Relaxed structures: I4/mmm TiAl3(101) on R-3c AlF3(11-20)

4 cells of TiAl3(101) on 2 of AlF3(11-20), with [1-1-1] along [1-10-1]; the film is strained by −1.0% and −2.2% in the plane and +1.0% along its normal. The learned potential PET-MAD placed the film on the substrate, for up to three pairs of terminations. DFT then relaxed up to 6 Å on each side of the interface, with the rest of the substrate held and the rest of the film rigid, and the same atoms of each slab alone.

The strained slab of I4/mmm TiAl3(101) alone (48 Al and 16 Ti atoms), relaxed in r2SCAN+rVV10:
64
Lattice="4.9969 0 0 0.7909 13.8284 0 0 0 26.88" pbc="T T F"
Al 3.283 3.075 6.907
Al 4.729 6.532 6.907
Al 1.179 9.989 6.907
Al 2.627 13.447 6.907
Ti 4.272 0.64 7.686
Ti 0.723 4.097 7.686
Ti 2.17 7.554 7.686
Ti 3.616 11.011 7.686
Al 1.791 1.651 8.586
Al 3.238 5.108 8.586
Al 4.685 8.565 8.586
Al 1.135 12.022 8.586
Al 4.301 2.655 9.482
Al 0.751 6.112 9.482
Al 2.198 9.569 9.482
Al 3.645 13.026 9.482
Al 0.355 0.209 10.381
Al 1.802 3.666 10.381
Al 3.249 7.123 10.381
Al 4.696 10.581 10.381
Ti 2.857 1.218 11.27
Ti 4.304 4.675 11.27
Ti 0.754 8.132 11.27
Ti 2.201 11.589 11.27
Al 0.362 2.226 12.147
Al 1.809 5.683 12.147
Al 3.256 9.14 12.147
Al 4.703 12.597 12.147
Al 2.858 3.241 13.035
Al 4.305 6.698 13.035
Al 0.755 10.155 13.035
Al 2.202 13.612 13.035
Al 3.913 0.791 13.916
Al 0.363 4.248 13.916
Al 1.81 7.705 13.916
Al 3.257 11.162 13.916
Ti 1.42 1.803 14.791
Ti 2.867 5.26 14.791
Ti 4.314 8.717 14.791
Ti 0.764 12.174 14.791
Al 3.917 2.815 15.661
Al 0.367 6.272 15.661
Al 1.814 9.729 15.661
Al 3.261 13.186 15.661
Al 4.969 0.367 16.535
Al 1.419 3.824 16.535
Al 2.866 7.281 16.535
Al 4.313 10.738 16.535
Al 2.465 1.381 17.394
Al 3.912 4.838 17.394
Al 5.359 8.295 17.394
Al 1.809 11.752 17.394
Ti 4.972 2.388 18.303
Ti 1.422 5.845 18.303
Ti 2.869 9.302 18.303
Ti 4.316 12.759 18.303
Al 2.386 3.444 19.17
Al 3.833 6.901 19.17
Al 5.28 10.358 19.17
Al 1.73 13.815 19.17
Al 3.236 1.069 19.92
Al 4.683 4.526 19.92
Al 1.133 7.983 19.92
Al 2.58 11.44 19.92

The interface (80 Al, 96 F and 16 Ti atoms), relaxed in r2SCAN+rVV10:
192
Lattice="4.9969 0 0 0.7909 13.8284 0 0 0 48" pbc="T T F"
F 3.229 2.94 6.885
F 3.625 9.854 6.885
F 1.612 0.502 7.063
F 2.008 7.416 7.063
F 2.826 5.192 7.924
F 3.221 12.106 7.924
Al 2.449 0.018 8.4
Al 2.729 3.441 8.364
Al 2.845 6.933 8.4
Al 3.124 10.355 8.364
F 2.645 1.727 9.006
F 3.041 8.642 9.006
F 1.181 3.756 9.183
F 4.425 6.61 9.185
F 1.576 10.67 9.183
F 4.821 13.524 9.185
F 3.766 3.814 9.742
F 4.161 10.729 9.742
F 1.857 6.534 9.806
F 2.252 13.448 9.806
F 0.115 1.722 10.245
F 0.51 8.636 10.245
Al 4.974 0.002 10.714
Al 0.222 3.446 10.705
Al 5.37 6.916 10.714
Al 0.617 10.36 10.705
F 5.286 5.179 11.179
F 5.681 12.094 11.179
F 3.484 0.338 11.646
F 1.708 3.12 11.647
F 3.88 7.253 11.646
F 2.103 10.034 11.647
F 0.991 0.34 12.176
F 4.191 3.111 12.155
F 1.387 7.254 12.176
F 4.587 10.025 12.155
F 2.795 5.186 12.632
F 3.191 12.1 12.632
Al 2.498 0 13.116
Al 2.696 3.457 13.116
Al 2.894 6.914 13.116
Al 3.092 10.371 13.116
F 2.597 1.729 13.601
F 2.993 8.643 13.601
F 1.214 3.806 14.073
F 4.376 6.565 14.073
F 1.61 10.721 14.073
F 4.771 13.479 14.073
F 3.713 3.806 14.557
F 1.877 6.565 14.557
F 4.108 10.721 14.557
F 2.273 13.479 14.557
F 0.099 1.729 15.029
F 0.494 8.643 15.029
Al 0 0 15.514
Al 0.198 3.457 15.514
Al 0.395 6.914 15.514
Al 0.593 10.371 15.514
F 0.297 5.186 15.998
F 0.692 12.1 15.998
F 3.515 0.349 16.47
F 1.679 3.108 16.47
F 3.911 7.263 16.47
F 2.075 10.022 16.47
F 1.017 0.349 16.955
F 4.178 3.108 16.955
F 1.412 7.263 16.955
F 4.573 10.022 16.955
F 2.795 5.186 17.427
F 3.191 12.1 17.427
Al 2.498 0 17.911
Al 2.696 3.457 17.911
Al 2.894 6.914 17.911
Al 3.092 10.371 17.911
F 2.597 1.729 18.396
F 2.993 8.643 18.396
F 1.214 3.806 18.868
F 4.376 6.565 18.868
F 1.61 10.721 18.868
F 4.771 13.479 18.868
F 3.713 3.806 19.352
F 1.877 6.565 19.352
F 4.108 10.721 19.352
F 2.273 13.479 19.352
F 0.099 1.728 19.824
F 0.494 8.643 19.824
Al 0 0 20.309
Al 0.198 3.457 20.309
Al 0.395 6.914 20.309
Al 0.593 10.371 20.309
F 5.279 5.204 20.793
F 0.705 12.089 20.791
F 3.881 7.284 21.21
F 2.11 10.013 21.228
F 3.501 0.317 21.274
F 1.651 3.12 21.312
F 4.139 3.129 21.734
F 0.991 0.338 21.766
F 1.381 7.278 21.781
F 4.611 10.022 21.772
F 3.199 12.092 22.218
F 2.745 5.206 22.269
Al 2.909 6.921 22.647
Al 2.453 0.001 22.736
Al 3.112 10.377 22.671
Al 2.689 3.441 22.806
F 3.01 8.658 23.145
F 2.623 1.685 23.222
F 4.424 6.579 23.558
F 1.618 10.767 23.579
F 4.73 13.424 23.653
F 1.224 3.705 23.751
F 3.799 3.763 24.144
F 2.068 6.693 24.232
F 4.061 10.677 24.22
F 2.214 13.453 24.214
F 5.483 8.665 24.422
F 0.181 1.623 24.876
Al 0.482 6.897 24.891
Al 0.642 10.371 24.967
Al 5.645 13.768 25.125
Al 0.209 3.435 25.429
F 0.438 5.28 25.47
F 5.65 12.038 25.57
F 3.402 0.177 26.106
F 1.863 3.175 26.117
F 1.817 9.927 26.145
F 5.071 7.479 26.435
Al 3.38 3.24 27.386
Al 2.847 0.202 27.984
Al 2.069 10.35 28.072
Al 0.534 6.954 28.205
Al 0.126 1.285 28.837
Al 4.37 11.515 28.801
Al 1.386 4.583 28.909
Al 2.882 7.998 28.943
Ti 1.861 12.595 29.596
Ti 2.501 2.2 29.774
Ti 3.869 5.59 29.756
Ti 5.353 9.098 29.775
Al 4.958 3.194 30.621
Al 2.893 10.12 30.642
Al 4.369 13.577 30.574
Al 1.427 6.621 30.715
Al 1.048 0.731 31.481
Al 2.475 4.196 31.532
Al 3.933 7.646 31.535
Al 5.411 11.148 31.47
Al 3.542 1.739 32.386
Al 4.973 5.194 32.418
Al 1.438 8.682 32.398
Al 2.9 12.15 32.376
Ti 1.047 2.749 33.271
Ti 2.492 6.22 33.286
Ti 3.948 9.695 33.255
Ti 5.393 13.137 33.268
Al 2.099 0.321 34.154
Al 3.546 3.778 34.154
Al 4.993 7.235 34.154
Al 1.443 10.692 34.154
Al 4.61 1.323 35.041
Al 1.06 4.781 35.041
Al 2.507 8.238 35.041
Al 3.954 11.695 35.041
Al 2.115 2.33 35.923
Al 3.562 5.787 35.923
Al 5.008 9.245 35.923
Al 1.458 12.702 35.923
Ti 4.613 3.344 36.78
Ti 1.063 6.801 36.78
Ti 2.51 10.258 36.78
Ti 3.957 13.716 36.78
Al 0.67 0.899 37.668
Al 2.117 4.356 37.668
Al 3.564 7.813 37.668
Al 5.011 11.271 37.668
Al 3.183 1.901 38.536
Al 4.63 5.358 38.536
Al 1.08 8.815 38.536
Al 2.527 12.273 38.536
Al 0.694 2.908 39.455
Al 2.141 6.365 39.455
Al 3.588 9.823 39.455
Al 5.035 13.28 39.455
Ti 1.74 0.468 40.307
Ti 3.187 3.925 40.307
Ti 4.634 7.382 40.307
Ti 1.084 10.839 40.307
Al 4.174 1.5 41.126
Al 0.624 4.957 41.126
Al 2.071 8.414 41.126
Al 3.518 11.871 41.126

The strained slab of I4/mmm TiAl3(101) alone (48 Al and 16 Ti atoms), relaxed in r2SCAN+rVV10:
64
Lattice="4.9969 0 0 0.7909 13.8284 0 0 0 26.88" pbc="T T F"
Al 4.208 3.453 6.934
Al 0.658 6.91 6.934
Al 2.105 10.367 6.934
Al 3.552 13.824 6.934
Al 5.035 1.093 7.663
Al 1.486 4.55 7.663
Al 2.933 8.007 7.663
Al 4.38 11.464 7.663
Ti 2.454 2.137 8.525
Ti 3.901 5.594 8.525
Ti 5.348 9.052 8.525
Ti 1.798 12.509 8.525
Al 4.963 3.142 9.457
Al 1.413 6.599 9.457
Al 2.86 10.056 9.456
Al 4.306 13.513 9.456
Al 1.029 0.694 10.311
Al 2.476 4.151 10.311
Al 3.923 7.608 10.311
Al 5.37 11.065 10.311
Al 3.506 1.712 11.198
Al 4.953 5.169 11.198
Al 1.403 8.626 11.198
Al 2.849 12.083 11.198
Ti 1.013 2.72 12.071
Ti 2.46 6.177 12.071
Ti 3.907 9.634 12.071
Ti 5.354 13.092 12.071
Al 2.064 0.279 12.952
Al 3.511 3.736 12.952
Al 4.958 7.193 12.952
Al 1.408 10.65 12.952
Al 4.574 1.281 13.84
Al 1.025 4.739 13.84
Al 2.472 8.196 13.84
Al 3.918 11.653 13.84
Al 2.079 2.288 14.721
Al 3.526 5.745 14.721
Al 4.973 9.202 14.721
Al 1.423 12.659 14.721
Ti 4.577 3.302 15.579
Ti 1.027 6.759 15.579
Ti 2.474 10.216 15.579
Ti 3.921 13.674 15.579
Al 0.634 0.857 16.467
Al 2.081 4.314 16.467
Al 3.528 7.771 16.467
Al 4.975 11.228 16.467
Al 3.147 1.859 17.335
Al 4.594 5.316 17.335
Al 1.044 8.773 17.335
Al 2.491 12.23 17.335
Al 0.659 2.866 18.254
Al 2.106 6.323 18.254
Al 3.553 9.78 18.254
Al 5 13.238 18.254
Ti 1.704 0.426 19.106
Ti 3.152 3.883 19.106
Ti 4.598 7.34 19.106
Ti 1.048 10.797 19.106
Al 4.138 1.458 19.925
Al 0.588 4.915 19.925
Al 2.035 8.372 19.925
Al 3.482 11.829 19.925
